Relaxed structures: P4/mmm FePt(001) on F-43m AlAs(110)

6 cells of FePt(001) on 2 of AlAs(110), with [100] along [001]; the film is strained by +3.9% and −2.0% in the plane and −1.0% along its normal. The learned potential PET-MAD placed the film on the substrate, for up to three pairs of terminations. DFT then relaxed up to 6 Å on each side of the interface, with the rest of the substrate held and the rest of the film rigid, and the same atoms of each slab alone.

The interface (18 Al, 18 As, 24 Fe and 24 Pt atoms), relaxed in r2SCAN+rVV10:
84
Lattice="0 5.6672 0 -8.0146 0 0 0 0 44.8" pbc="T T F"
As -6.015 4.08 6.915
As -2.008 4.08 6.915
Al -4.011 5.238 7.594
Al -0.003 5.238 7.594
Al -6.01 2.849 9.037
Al -2.003 2.849 9.037
As -4.008 1.425 9.15
As -0.001 1.425 9.15
As -6.01 4.222 11.113
As -2.003 4.222 11.113
Al -8.013 5.653 11.153
Al -4.006 5.653 11.153
As -4.007 1.417 13.136
As 0 1.417 13.136
Al -6.011 2.834 13.136
Al -2.004 2.834 13.136
Al -4.007 0 15.139
Al 0 0 15.139
As -6.011 4.25 15.139
As -2.004 4.25 15.139
As -4.007 1.417 17.143
As 0 1.417 17.143
Al -6.011 2.834 17.143
Al -2.004 2.834 17.143
Al -7.993 -0.001 19.14
As -1.995 4.301 19.099
Al -4.015 5.652 19.128
As -6.003 4.234 19.183
As -3.997 1.379 21.122
As -0.024 1.476 21.083
Al -2.056 2.873 21.05
Al -5.992 2.828 21.216
As -2.63 3.808 23.289
Al -3.189 0.78 23.37
Al -0.342 0.784 23.394
As -6.104 3.768 23.495
Fe -4.522 2.304 25.006
Fe -1.789 2.263 24.998
Fe -4.526 5.089 25.043
Fe -7.123 2.222 25.091
Fe -1.736 5.138 25.057
Fe -7.119 5.191 25.112
Pt -3.147 0.87 26.802
Pt -0.464 3.695 26.801
Pt -5.798 0.871 26.901
Pt -0.469 0.881 26.865
Pt -5.797 3.694 26.938
Pt -3.132 3.696 26.852
Fe -7.162 2.289 28.701
Fe -4.435 2.28 28.7
Fe -1.799 2.287 28.681
Fe -7.162 5.118 28.693
Fe -4.437 5.125 28.696
Fe -1.802 5.121 28.677
Pt -5.8 0.871 30.521
Pt -3.128 0.871 30.521
Pt -0.457 0.871 30.521
Pt -5.8 3.704 30.521
Pt -3.128 3.704 30.521
Pt -0.457 3.704 30.521
Fe -7.136 2.287 32.356
Fe -4.464 2.287 32.356
Fe -1.793 2.287 32.356
Fe -7.136 5.121 32.356
Fe -4.464 5.121 32.356
Fe -1.793 5.121 32.356
Pt -5.8 0.871 34.192
Pt -3.128 0.871 34.192
Pt -0.457 0.871 34.192
Pt -5.8 3.704 34.192
Pt -3.128 3.704 34.192
Pt -0.457 3.704 34.192
Fe -7.136 2.287 36.028
Fe -4.464 2.287 36.028
Fe -1.793 2.287 36.028
Fe -7.136 5.121 36.028
Fe -4.464 5.121 36.028
Fe -1.793 5.121 36.028
Pt -5.8 0.871 37.863
Pt -3.128 0.871 37.863
Pt -0.457 0.871 37.863
Pt -5.8 3.704 37.863
Pt -3.128 3.704 37.863
Pt -0.457 3.704 37.863

The strained slab of P4/mmm FePt(001) alone (24 Fe and 24 Pt atoms), relaxed in r2SCAN+rVV10:
48
Lattice="0 5.6672 0 -8.0146 0 0 0 0 25.92" pbc="T T F"
Fe -7.023 2.228 6.59
Fe -4.351 2.228 6.59
Fe -1.68 2.228 6.59
Fe -7.023 5.061 6.59
Fe -4.351 5.061 6.59
Fe -1.68 5.061 6.59
Pt -5.688 0.811 8.379
Pt -3.016 0.811 8.379
Pt -0.344 0.811 8.379
Pt -5.688 3.645 8.379
Pt -3.016 3.645 8.379
Pt -0.344 3.645 8.379
Fe -7.023 2.228 10.217
Fe -4.352 2.228 10.217
Fe -1.68 2.228 10.217
Fe -7.023 5.062 10.217
Fe -4.352 5.062 10.217
Fe -1.68 5.062 10.217
Pt -5.688 0.812 12.042
Pt -3.016 0.812 12.042
Pt -0.345 0.812 12.042
Pt -5.688 3.645 12.042
Pt -3.016 3.645 12.042
Pt -0.345 3.645 12.042
Fe -7.023 2.228 13.878
Fe -4.352 2.228 13.878
Fe -1.68 2.228 13.878
Fe -7.023 5.062 13.878
Fe -4.352 5.062 13.878
Fe -1.68 5.062 13.878
Pt -5.688 0.812 15.713
Pt -3.016 0.812 15.713
Pt -0.345 0.812 15.713
Pt -5.688 3.645 15.713
Pt -3.016 3.645 15.713
Pt -0.345 3.645 15.713
Fe -7.023 2.228 17.549
Fe -4.352 2.228 17.549
Fe -1.68 2.228 17.549
Fe -7.023 5.062 17.549
Fe -4.352 5.062 17.549
Fe -1.68 5.062 17.549
Pt -5.688 0.812 19.385
Pt -3.016 0.812 19.385
Pt -0.345 0.812 19.385
Pt -5.688 3.645 19.385
Pt -3.016 3.645 19.385
Pt -0.345 3.645 19.385
